Relaxed structures: amorphous Si42Ti32Ge26 oxide

A learned potential made each cell by melting and quenching, and DFT then relaxed it at 0 K.

A cell of the glass, with its volume free (Ge9O68Si14Ti11), relaxed in r2SCAN+rVV10:
102
Lattice="11.4205 0 0 0 11.4205 0 0 0 11.4205" pbc="T T T"
O 2.194 8.398 0.41
Ge 8.748 1.554 0.504
Ti 1.604 3.658 0.726
O 10.169 0.648 0.779
Ti 5.682 7.593 0.763
O 7.431 8.194 0.793
O 1.088 1.925 0.892
Ti 9.703 4.854 1.032
O 0.066 4.496 1.102
Ge 0.606 8.668 1.073
Si 4.724 4.374 1.276
O 5.2 5.913 1.379
O 3.148 4.167 1.563
O 8.064 4.468 1.722
O 8.729 10.316 1.839
O 7.929 1.721 2.032
O 0.449 7.282 2.134
Si 8.164 8.857 2.113
O 0.296 10.036 2.123
O 4.885 8.35 2.178
O 5.527 3.415 2.329
O 9.393 7.878 2.446
Ti 10.318 11.142 2.482
Ge 7.225 3.217 2.593
O 10.176 5.433 3.027
O 11.207 1.335 3.111
Si 10.577 7.053 3.076
O 7.16 8.733 3.381
Si 5.546 8.826 3.555
O 5.084 10.354 3.725
O 2.34 2.466 4.236
O 9.738 10.863 4.236
O 7.713 3.196 4.262
O 4.98 1.374 4.451
Ti 0.518 2.023 4.493
O 10.762 7.104 4.679
O 5.104 7.95 4.821
Ti 10.687 5.257 4.92
O 7.234 11.339 4.872
Si 5.627 11.36 4.857
O 10.521 3.272 4.988
Si 3.687 2.142 5.104
O 1.059 5.078 5.144
Si 8.742 11.194 5.449
O 0.638 0.608 5.646
Ti 8.705 3.028 5.707
O 4.356 3.383 5.913
O 8.966 1.289 6.088
O 9.233 5.091 6.141
O 3.157 1.09 6.217
O 3.932 6.126 6.211
Si 5.167 7.186 6.24
O 6.67 6.537 6.327
O 5.182 10.768 6.296
Ti 2.168 5.75 6.42
Si 1.867 0.185 6.605
O 8.989 10.044 6.609
O 2.458 10.084 6.635
O 7.241 3.728 6.817
O 1.362 7.28 6.974
Ge 7.721 5.394 7.082
Ti 4.121 9.893 7.434
O 4.939 8.227 7.461
Ti 5.16 3.282 7.59
O 1.749 4.722 7.843
O 1.589 0.667 8.131
Ge 8.659 9.984 8.33
O 6.176 1.998 8.353
O 5.397 4.927 8.407
O 3.714 2.652 8.464
Si 1.188 7.84 8.479
O 7.349 11.112 8.457
O 9.027 2.322 8.748
O 8.274 5.729 8.698
O 0.135 9.042 8.689
O 4.131 11.068 8.824
Ge 3.126 1.083 8.937
O 2.618 8.483 8.989
Ge 7.571 1.313 9.058
O 8.345 8.424 9.063
O 10.846 4.275 9.154
Si 0.936 4.932 9.235
O 0.783 6.557 9.429
O 9.821 10.708 9.448
Si 10.197 2.903 9.72
O 11.364 1.838 9.946
Si 11.098 9.895 10.018
Ge 5.081 5.356 10.053
Ti 8.168 6.902 10.051
O 3.564 6.22 10.274
O 1.723 4.174 10.417
O 6.418 6.462 10.497
Ge 3.256 7.95 10.531
O 2.584 1.289 10.559
O 0.75 10.9 10.703
O 7.482 1.183 10.802
Si 1.005 1.077 10.923
O 4.811 8.586 10.909
O 5.085 3.971 11.126
O 9.449 3.165 11.219
O 10.836 8.775 11.186
O 9.357 6.139 11.263

A cell of the glass, with its volume free (Ge9O68Si14Ti11), relaxed in r2SCAN+rVV10:
102
Lattice="11.1274 0 0 0 11.1274 0 0 0 11.1274" pbc="T T T"
O 7.623 0.435 0.084
Si 3.659 4.267 0.159
O 2.109 3.769 0.345
O 4.235 8.185 0.508
O 5.92 6.216 0.783
O 10.635 7.613 0.893
Ti 2.722 8.995 1.029
Ti 6.968 1.759 1.072
Si 7.433 6.482 1.234
O 5.158 1.579 1.357
O 1.022 10.338 1.397
O 4.319 4.143 1.629
O 3.753 10.419 1.638
Ge 1.335 3.332 1.82
O 10.742 3.682 1.919
O 8.018 5.127 1.877
O 1.879 7.568 1.921
O 1.471 1.656 2.245
O 10.058 0.543 2.311
Si 0.313 7.457 2.302
O 7.495 7.711 2.29
Ge 5.034 0.153 2.402
Si 0.53 0.342 2.414
O 8.171 2.457 2.387
O 6.815 0.397 2.705
Si 7.835 3.947 2.962
O 10.881 6.18 3.129
Si 4.731 3.96 3.168
O 1.703 4.443 3.203
Ti 8.607 0.382 3.403
O 6.303 3.856 3.439
O 0.001 8.65 3.388
O 5.685 9.255 3.546
Ti 10.618 4.445 3.559
Si 7.21 8.595 3.606
O 8.355 9.749 3.714
O 3.919 2.714 3.834
O 4.253 5.299 3.988
O 0.785 11.065 4.029
O 4.378 0.197 4.071
O 8.897 4.289 4.126
O 2.826 9.065 4.059
Ge 1.159 9.331 4.482
Ge 2.65 5.056 4.585
O 0.11 3.048 4.713
Ge 4.374 9.501 4.797
O 7.275 7.683 4.943
O 9.449 0.855 4.993
O 2 6.534 5.231
Ti 3.691 1.549 5.257
Ti 0.2 1.44 5.364
O 4.791 8.04 5.777
O 1.99 1.275 5.877
O 2.599 3.862 5.89
Si 6.266 7.492 6.199
O 0.901 9.018 6.166
O 4.027 10.552 6.237
O 4.935 2.115 6.4
O 7.277 0.859 6.577
O 6.208 5.93 6.608
O 7.211 3.485 6.739
O 9.339 9.759 6.732
Ti 1.92 7.203 6.95
Ti 9.005 0.379 7.014
Si 6.399 2.108 7.097
O 10.777 1.268 7.152
O 11.084 4.327 7.207
O 0.028 7.037 7.329
Ge 1.714 4.126 7.403
Si 7.145 4.936 7.474
O 6.817 8.339 7.471
O 8.614 5.627 7.594
Ti 10.636 8.945 7.675
O 2.31 5.707 7.894
O 2.867 8.432 7.867
Ge 3.662 9.992 7.884
Ge 10.29 5.632 8.044
O 1.851 2.772 8.434
O 2.781 0.204 8.511
Ti 1.199 1.049 8.502
O 0.352 10.243 8.595
O 6.175 2.076 8.704
O 8.753 0.311 8.811
O 5.129 9.908 8.794
O 6.469 4.673 8.929
Si 6.245 8.739 8.937
O 9.879 8.183 9.176
O 5.576 7.399 9.557
Si 5.992 3.33 9.719
O 10.523 5.639 9.787
O 7.423 9.355 9.843
O 4.439 3.396 10.176
Si 8.398 10.61 10.17
O 0.765 0.955 10.253
Ge 9.862 7.103 10.556
O 1.853 9.124 10.557
Ti 0.448 10.317 10.608
O 3.688 5.785 10.726
Si 4.845 6.904 10.916
O 9.772 10.132 10.89
O 6.902 3.155 11.039
O 8.223 6.816 10.998

A cell of the glass, with its volume free (Ge8O64Si14Ti10), relaxed in r2SCAN+rVV10:
96
Lattice="11.1622 0 0 0 11.1622 0 0 0 11.1622" pbc="T T T"
Ti 10.078 7.544 0.2
O 2.925 8.602 0.25
Ti 7.218 0.508 0.46
O 3.504 0.98 0.48
Ge 9.346 2.75 0.715
O 10.11 9.183 0.843
Ti 2.988 3.739 1.031
O 8.691 4.352 1.025
Ti 6.846 4.484 1.203
O 7.319 2.478 1.543
O 5.277 8.192 1.512
O 5.038 3.54 1.579
O 1.785 2.609 1.719
O 10.049 6.571 1.686
Si 3.706 8.573 1.671
O 5.721 0.446 1.779
O 8.333 0.006 1.9
Si 4.054 0.387 1.895
O 10.285 1.811 1.868
O 2.793 5.105 2.183
O 6.634 5.997 2.192
O 3.539 10.091 2.245
Ti 9.103 9.638 2.33
O 7.792 8.395 2.424
Ge 5.815 2.182 2.514
Si 6.4 7.579 2.532
Si 0.375 2.559 2.59
O 11.1 4.095 2.665
O 3.091 7.608 2.794
O 4.021 1.5 3.094
Ge 10.648 5.697 3.064
Si 2.5 6.23 3.363
O 0.924 6.503 3.594
O 10.119 9.525 3.852
O 0.619 1.795 3.989
O 5.839 7.794 4.044
O 6.156 2.422 4.169
O 9.479 5.58 4.316
O 3.135 5.817 4.802
Ti 4.591 1.966 5.144
O 1.67 3.737 5.312
O 2.84 1.352 5.449
Si 1.428 2.123 5.361
Si 10.469 9.221 5.407
Si 6.487 7.875 5.524
O 7.64 6.743 5.635
Si 9.199 6.352 5.715
O 4.269 3.636 5.787
O 10.065 7.703 5.821
O 0.886 9.34 5.768
Si 2.949 4.583 5.86
O 7.045 9.35 5.891
O 5.478 0.903 6.298
O 9.634 10.272 6.34
O 5.321 7.413 6.594
O 0.55 1.772 6.676
O 3.655 9.837 6.769
O 9.625 5.344 6.913
Ti 1.963 9.486 7.227
Ti 8.046 10.275 7.2
O 2.664 4.953 7.425
Ti 4.822 10.961 7.557
O 7.959 0.798 8.048
Ge 5.751 6.67 8.094
Si 0.702 1.183 8.178
O 7.449 6.243 8.192
O 1.395 10.905 8.154
Si 9.835 4.616 8.326
O 8.934 3.255 8.446
O 5.058 5.11 8.387
O 6.149 10.066 8.374
O 2.057 8.248 8.544
O 8.452 9.071 8.502
O 0.236 4.303 8.581
O 3.911 0.823 8.754
O 10.402 1.046 8.826
Si 8.939 1.701 8.928
Ti 3.449 4.783 9.075
O 1.505 2.19 9.203
O 5.74 7.732 9.528
Ge 7.043 8.956 9.586
O 9.485 5.513 9.666
Si 0.755 3.477 9.888
Ge 7.833 6.037 9.879
O 3.292 6.306 9.991
Ge 4.38 1.603 10.217
Ge 2.175 7.64 10.16
O 3.995 3.317 10.281
O 6.06 1.362 10.449
O 8.609 1.623 10.604
O 0.539 7.267 10.617
O 1.868 4.316 10.722
O 6.636 5.041 10.672
O 8.194 7.579 10.666
O 10.697 3.154 10.826
O 7.129 10.03 10.946

A cell of the glass, with its volume free (Ge9O68Si14Ti11), relaxed in r2SCAN+rVV10:
102
Lattice="11.0964 0 0 0 11.0964 0 0 0 11.0964" pbc="T T T"
Si 0.62 0.444 0.361
O 10.135 0.646 0.428
Ge 11.025 5.932 0.391
O 8.13 9.792 0.374
O 5.033 5.168 0.497
O 3.195 9.074 0.52
O 3.394 2.98 0.612
O 7.662 4.05 0.721
Ge 1.552 8.74 0.821
O 6.244 8.24 1.034
O 1.269 5.267 1.227
Si 4.333 4.018 1.432
Ti 4.801 9.504 1.408
O 9.769 6.163 1.567
O 1.253 0.327 1.861
Si 7.164 3.188 1.983
Ti 8.026 8.969 2.009
O 7.453 1.593 2.053
O 5.273 0.036 2.222
O 1.13 2.924 2.288
O 5.572 3.336 2.258
O 9.823 9.205 2.359
O 1.325 8.421 2.512
Si 1.689 4.417 2.557
O 3.307 4.591 2.574
O 4.297 8.554 2.813
Si 6.633 0.519 2.999
Si 1.156 1.482 3.014
O 7.755 7.304 2.97
O 8.093 3.96 3.148
Ti 8.966 6.105 3.139
O 7.421 10.188 3.149
Ge 10.99 8.653 3.519
O 10.829 1.29 3.784
O 2.411 1.405 4.031
O 1.025 4.871 3.973
O 10.211 7.204 4.158
Ti 3.695 7.945 4.381
O 6.724 1.253 4.468
O 2.18 7.005 4.601
Si 8.265 3.846 4.781
O 0.493 9.594 4.827
O 9.137 5.233 4.894
O 5.101 7.027 5.042
Si 10.48 1.729 5.316
O 9.114 2.596 5.32
Si 1.546 5.701 5.309
O 6.877 4.16 5.473
O 3.517 9.342 5.502
Ge 2.239 1.74 5.766
O 0.645 2.58 5.887
Ti 9.726 6.609 6.146
O 4.995 0.28 6.164
O 10.341 0.356 6.185
Ge 6.604 0.947 6.215
Si 0.504 10.396 6.234
O 2.512 4.877 6.251
O 0.354 6.26 6.303
O 1.857 0.158 6.449
O 3.508 2.535 6.532
O 8.97 8.228 6.524
Si 5.384 7.323 6.615
Si 4.469 9.941 6.657
O 5.759 8.912 6.773
O 7.709 10.837 6.888
O 6.982 2.366 7.222
O 6.575 6.416 7.185
Ti 6.744 4.571 7.271
O 3.935 7.162 7.325
O 8.962 5.449 7.43
O 0.378 9.372 7.478
Ti 3.284 4.044 7.739
O 5.088 4.327 7.77
Ti 8.324 9.401 7.785
O 3.746 10.001 8.125
O 5.706 0.717 8.721
Si 3.359 6.972 8.84
O 10.002 7.447 8.924
O 2.891 2.807 9.046
O 2.867 5.449 8.969
O 2.007 7.921 9.044
O 7.262 8.611 9.003
Ti 6.756 2.105 9.128
O 7.489 4.293 9.072
Ti 0.328 8.624 9.109
O 9.593 10.09 9.102
Ti 8.891 5.97 9.177
Ge 4.519 10.803 9.463
O 4.644 7.316 9.787
O 8.088 1.26 9.961
O 10.19 5.151 10.173
O 5.738 3.011 10.292
O 7.219 6.39 10.315
Ge 6.181 8.02 10.311
O 3.562 0.645 10.542
Si 2.837 2.111 10.466
O 5.413 9.765 10.538
Ge 8.953 10.971 10.508
Ge 6.473 4.664 10.635
O 1.271 1.676 10.683
O 0.831 10.007 10.798
O 0.484 7.57 11.063

A cell of the glass, with its volume free (Ge9O68Si14Ti11), relaxed in r2SCAN+rVV10:
102
Lattice="11.2491 0 0 0 11.2491 0 0 0 11.2491" pbc="T T T"
O 2.77 1.565 0.198
Ge 6.324 5.653 0.154
O 7.1 4.136 0.336
O 7.621 6.771 0.364
Si 3.447 3.005 0.597
O 2.033 9.804 0.7
Si 7.701 2.755 0.807
O 9.335 2.846 0.78
O 0.419 7.519 0.807
O 9.197 8.712 0.765
Ti 1.892 0.253 1.08
Ti 11.089 2.768 1.11
O 2.532 4.251 1.091
O 0.146 0.849 1.237
Ti 10.143 10.356 1.34
O 5.091 5.735 1.391
Ge 3.327 5.799 1.452
O 2.762 7.484 1.587
Si 8.204 7.675 1.568
O 4.182 2.587 2.035
O 8.858 0.092 2.051
O 7.281 2.369 2.325
O 6.943 8.416 2.251
O 0.368 3.722 2.504
Ti 1.102 8.074 2.54
O 11.053 9.517 2.557
O 9.023 6.876 2.727
O 2.589 0.574 2.795
Ge 8.204 1.2 3.23
Si 3.392 1.984 3.333
O 3.082 5.54 3.256
O 5.016 9.666 3.409
O 0.727 6.615 3.478
O 2.204 9.117 3.543
Si 6.067 8.453 3.604
Ti 0.97 4.82 3.946
O 5.229 7.101 3.888
Ti 3.432 10.308 3.924
O 9.494 1.966 4.122
O 7.198 0.145 4.188
O 4.42 1.023 4.206
O 2.42 2.902 4.19
O 7.562 5.071 4.362
Ti 9.095 6.01 4.353
Si 4.067 6.108 4.44
O 10.493 4.901 4.597
O 7.076 8.746 4.832
O 6.576 2.578 4.965
O 4.761 4.746 5.001
Ge 5.95 0.986 5.067
Ge 6.372 4.265 5.335
O 3.204 6.825 5.581
O 9.652 9.571 5.584
Si 9.82 2.157 5.706
O 1.744 4.752 5.706
O 3.393 10.122 5.686
O 8.884 7.149 5.779
O 0.143 2.501 5.854
Si 8.316 8.668 5.863
O 0.73 10.771 6.116
Ti 1.803 2.956 6.3
O 8.873 3.238 6.414
O 9.6 0.749 6.487
O 2.826 1.435 6.457
O 5.737 0.256 6.594
Si 10.432 10.601 6.555
Ge 2.35 11.052 6.742
O 6.566 4.347 7.055
Ti 2.277 6.256 7.097
O 7.73 9.279 7.268
Si 7.993 3.833 7.652
O 0.469 6.034 7.668
Ge 6.35 10.273 7.677
O 2.759 7.823 7.881
O 5.083 9.133 7.906
O 3.396 5.164 8.076
O 8.682 5.235 8.097
O 10.417 10.164 8.127
O 1.654 3.097 8.158
O 2.734 10.452 8.328
Si 3.584 9.056 8.51
Ge 10.367 5.395 8.563
O 7.629 2.633 8.681
O 10.478 3.636 8.839
O 6.66 0.047 9.048
O 0.317 1.09 9.177
Si 0.517 2.724 9.234
Si 10.465 11.163 9.403
Si 7.601 1.264 9.548
O 9.097 0.692 9.649
Ge 4.014 5.156 9.691
O 5.647 5.811 9.792
O 1.024 8.313 9.767
O 10.163 6.491 9.925
O 3.748 8.818 10.109
O 4.215 3.572 10.518
Ti 10.719 8.027 10.657
O 10.685 10.181 10.689
O 0.715 3.122 10.806
O 3.031 6.2 10.761
Ti 2.347 8.113 10.988
O 7.145 1.611 11.055

A cell of the glass, with its volume free (Ge8O64Si14Ti10), relaxed in r2SCAN+rVV10:
96
Lattice="11.1153 0 0 0 11.1153 0 0 0 11.1153" pbc="T T T"
O 1.838 7.406 0.015
O 6.225 9.56 0.189
Ti 9.875 9.972 0.463
O 10.709 6.134 0.601
O 3.706 5.552 0.672
Si 9.467 7.163 0.692
Ti 1.313 5.821 0.81
O 8.22 6.148 0.781
Si 5.068 6.386 1.044
O 8.358 10.666 1.105
O 6.959 3.451 1.161
Si 6.789 10.443 1.429
O 5.917 0.697 1.593
O 0.181 10.376 1.604
O 4.595 7.727 1.846
O 9.487 8.117 2.064
Ti 7.94 5.013 2.186
O 5.927 5.626 2.214
O 9.404 3.953 2.384
Ti 6.29 2.138 2.64
O 1.285 5.362 2.616
O 8.084 1.71 2.848
O 2.093 8.449 2.791
O 6.711 9.679 2.889
Ti 0.481 0.104 3.121
O 10.737 1.7 3.075
O 4.78 3.211 3.099
Si 9.384 2.569 3.251
Ti 3.704 7.854 3.404
O 8.283 6.303 3.504
O 2.235 0.287 3.591
O 3.686 5.761 3.592
Si 9.227 7.587 3.616
O 7.019 4.008 3.737
Ge 5.276 4.788 3.737
O 10.73 7.094 4.097
Ge 0.925 8.242 4.108
Ge 2.017 5.47 4.175
O 6.039 0.939 4.262
O 4.467 9.235 4.275
Ge 5.876 10.299 4.309
O 0.132 9.787 4.351
O 8.778 8.75 4.641
O 9.18 3.018 4.831
O 2.104 7.139 4.938
O 5.562 5.942 5.11
Si 2.512 0.537 5.186
O 1.665 4.26 5.337
O 9.709 0.44 5.527
O 3.916 1.178 5.564
O 1.357 1.613 5.602
Ti 7.509 3.747 5.554
O 5.686 3.338 5.784
Ti 9.622 9.794 5.946
O 2.352 10.237 5.996
O 6.128 10.39 6.111
Ti 5.566 1.585 6.191
Si 1.168 3.056 6.33
O 7.759 5.328 6.4
Si 6.43 6.282 6.44
O 6.668 7.871 6.397
Ge 9.467 1.875 6.516
O 7.681 2.175 6.604
O 10.733 3.114 6.772
O 11.021 9.262 6.963
Si 6.803 9.283 7.164
O 8.351 9.695 7.248
Ti 1.476 9.896 7.566
O 2.067 3.121 7.691
O 5.073 1.535 7.92
O 5.717 6.032 7.881
O 9.574 1.2 8.147
O 1.522 0.378 8.354
O 6.105 9.252 8.617
O 2.085 8.607 8.666
Ge 1.778 1.987 9.012
O 3.166 6.261 9.231
Ge 5.946 5.292 9.417
Si 4.714 1.363 9.486
O 7.355 4.273 9.514
Si 10.021 1.446 9.661
O 4.577 4.195 9.699
Si 2.759 7.727 9.822
O 4.491 10.915 9.808
O 3.265 2.007 9.923
O 0.291 2.299 9.859
Si 5.274 9.531 9.993
O 10.27 11.065 10.249
O 6.039 1.815 10.282
Si 3.291 5.003 10.257
O 4.137 8.431 10.267
O 8.889 2.186 10.561
Ge 7.326 2.914 10.647
O 1.806 4.514 10.672
O 9.568 8.346 10.72
O 5.891 6.454 10.757
